Relaxed crystal structures

BaCuO2 (Cmcm), relaxed in r2SCAN+U+rVV10:
{"group": "Cmcm", "cell": {"a": 3.91, "b": 16.607, "c": 4.003}, "sites": [["Ba", "4c", 0, 0.1651, 0.25], ["Cu", "4c", 0, 0.4393, 0.25], ["O", "4c", 0, 0.3245, 0.25], ["O", "4c", 0, 0.5529, 0.25]]}

CuReO4 (I-4), relaxed in r2SCAN+U+rVV10:
{"group": "I-4", "cell": {"a": 4.445, "c": 9.219}, "sites": [["Cu", "2a", 0, 0, 0], ["Re", "2c", 0, 0.5, 0.25], ["O", "8g", 0.2169, 0.2676, 0.1399]]}

CuTcO4 (P3121), relaxed in r2SCAN+U+rVV10:
{"group": "P3_121", "cell": {"a": 5.172, "c": 11.672}, "sites": [["Cu", "3a", 0.4154, 0, "1/3"], ["Tc", "3b", 0.3934, 0, "5/6"], ["O", "6c", 0.4519, 0.3692, 0.3841], ["O", "6c", 0.3508, 0.3003, 0.8693]]}

CuTcO4 (Pna21), relaxed in r2SCAN+U+rVV10:
{"group": "Pna2_1", "cell": {"a": 10.064, "b": 6.916, "c": 5.187}, "sites": [["Cu", "4a", 0.2086, -0.0352, 0.236], ["Tc", "4a", 0.0546, 0.7468, 0.7469], ["O", "4a", 0.136, 0.9294, 0.5853], ["O", "4a", 0.0921, 0.7714, 0.0705], ["O", "4a", 0.8871, 0.7719, 0.6867], ["O", "4a", 0.1114, 0.524, 0.6356]]}

Rb2Cu3O4 (I4/mmm), relaxed in r2SCAN+U+rVV10:
{"group": "I4/mmm", "cell": {"a": 5.549, "c": 9.881}, "sites": [["Rb", "4e", 0, 0, 0.3067], ["Cu", "2a", 0, 0, 0], ["Cu", "4c", 0, 0.5, 0], ["O", "8h", 0.2417, 0.2417, 0]]}

Rb2Cu3O4 (C2/m), relaxed in r2SCAN+U+rVV10:
{"group": "C2/m", "cell": {"a": 10.561, "b": 5.532, "c": 5.472, "beta": 109.53}, "sites": [["Rb", "4i", 0.6942, 0, 0.6654], ["Cu", "2a", 0, 0, 0], ["Cu", "2b", 0, 0.5, 0], ["Cu", "2c", 0, 0, 0.5], ["O", "8j", 0.0271, 0.2424, 0.2593]]}

Rb2Cu3O4 (C2/m), relaxed in r2SCAN+U:
{"group": "C2/m", "cell": {"a": 10.731, "b": 5.553, "c": 5.496, "beta": 109.83}, "sites": [["Rb", "4i", 0.6924, 0, 0.6634], ["Cu", "2a", 0, 0, 0], ["Cu", "2b", 0, 0.5, 0], ["Cu", "2c", 0, 0, 0.5], ["O", "8j", 0.025, 0.2419, 0.2582]]}

Cs2Cu3O4 (C2/m), relaxed in r2SCAN+U+rVV10:
{"group": "C2/m", "cell": {"a": 11.764, "b": 5.544, "c": 5.534, "beta": 114.66}, "sites": [["Cs", "4i", 0.6973, 0, 0.6934], ["Cu", "2a", 0, 0, 0], ["Cu", "2b", 0, 0.5, 0], ["Cu", "2c", 0, 0, 0.5], ["O", "8j", 0.0115, 0.2424, 0.2524]]}

Cs2Cu3O4 (R-3m), relaxed in r2SCAN+U+rVV10:
{"group": "R-3m", "cell": {"a": 5.208, "c": 20.338}, "sites": [["Cs", "6c", 0, 0, 0.116], ["Cu", "9e", 0.5, 0, 0], ["O", "6c", 0, 0, 0.2709], ["O", "6c", 0, 0, 0.3946]]}

Rb2Cu3O4 (R-3m), relaxed in r2SCAN+U+rVV10:
{"group": "R-3m", "cell": {"a": 5.152, "c": 19.049}, "sites": [["Rb", "6c", 0, 0, 0.1191], ["Cu", "9e", 0.5, 0, 0], ["O", "6c", 0, 0, 0.2663], ["O", "6c", 0, 0, 0.3992]]}

CsCu3O2 (R-3m), relaxed in r2SCAN+U+rVV10:
{"group": "R-3m", "cell": {"a": 5.767, "c": 22.89}, "sites": [["Cs", "6c", 0, 0, 0.2138], ["Cu", "18h", 0.1637, 0.8363, 0.0448], ["O", "6c", 0, 0, 0.0851], ["O", "6c", 0, 0, 0.3463]]}

CsCu5O3 (P-3m1), relaxed in r2SCAN+U+rVV10:
{"group": "P-3m1", "cell": {"a": 5.946, "c": 9.711}, "sites": [["Cs", "2d", "1/3", "2/3", 0.3826], ["Cu", "1a", 0, 0, 0], ["Cu", "3e", 0.5, 0, 0], ["Cu", "6i", 0.8215, 0.1785, 0.2197], ["O", "2d", "1/3", "2/3", 0.0773], ["O", "2c", 0, 0, 0.191], ["O", "2d", "1/3", "2/3", 0.6827]]}

TlCu5O3 (P-3m1), relaxed in r2SCAN+U+rVV10:
{"group": "P-3m1", "cell": {"a": 5.841, "c": 9.277}, "sites": [["Tl", "2d", "1/3", "2/3", 0.3596], ["Cu", "1a", 0, 0, 0], ["Cu", "3e", 0.5, 0, 0], ["Cu", "6i", 0.827, 0.173, 0.2608], ["O", "2d", "1/3", "2/3", 0.0819], ["O", "2c", 0, 0, 0.1993], ["O", "2d", "1/3", "2/3", 0.6481]]}

TlCu3O2 (R-3m), relaxed in r2SCAN+U+rVV10:
{"group": "R-3m", "cell": {"a": 5.705, "c": 20.846}, "sites": [["Tl", "6c", 0, 0, 0.2235], ["Cu", "18h", 0.1645, 0.8355, 0.0549], ["O", "6c", 0, 0, 0.0968], ["O", "6c", 0, 0, 0.3519]]}

CsCu5O3 (R-3m), relaxed in r2SCAN+U+rVV10:
{"group": "R-3m", "cell": {"a": 5.116, "c": 49.47}, "sites": [["Cs", "6c", 0, 0, 0.0543], ["Cu", "9e", 0.5, 0, 0], ["Cu", "18h", 0.5028, 0.4972, 0.1086], ["Cu", "3b", 0, 0, 0.5], ["O", "6c", 0, 0, 0.3557], ["O", "6c", 0, 0, 0.2477], ["O", "6c", 0, 0, 0.4634]]}

CsCu5O3 (P-3m1), relaxed in r2SCAN+U+rVV10:
{"group": "P-3m1", "cell": {"a": 5.861, "c": 19.977}, "sites": [["Cs", "2d", "1/3", "2/3", 0.8675], ["Cs", "2c", 0, 0, 0.2429], ["Cu", "6i", 0.1635, 0.8365, 0.051], ["Cu", "6i", 0.5114, 0.4886, 0.3265], ["Cu", "6i", 0.8381, 0.1619, 0.4341], ["Cu", "2d", "1/3", "2/3", 0.4396], ["O", "2c", 0, 0, 0.0946], ["O", "2d", "1/3", "2/3", 0.018], ["O", "2d", "1/3", "2/3", 0.7224], ["O", "2d", "1/3", "2/3", 0.3468], ["O", "2c", 0, 0, 0.392], ["O", "2d", "1/3", "2/3", 0.5316]]}
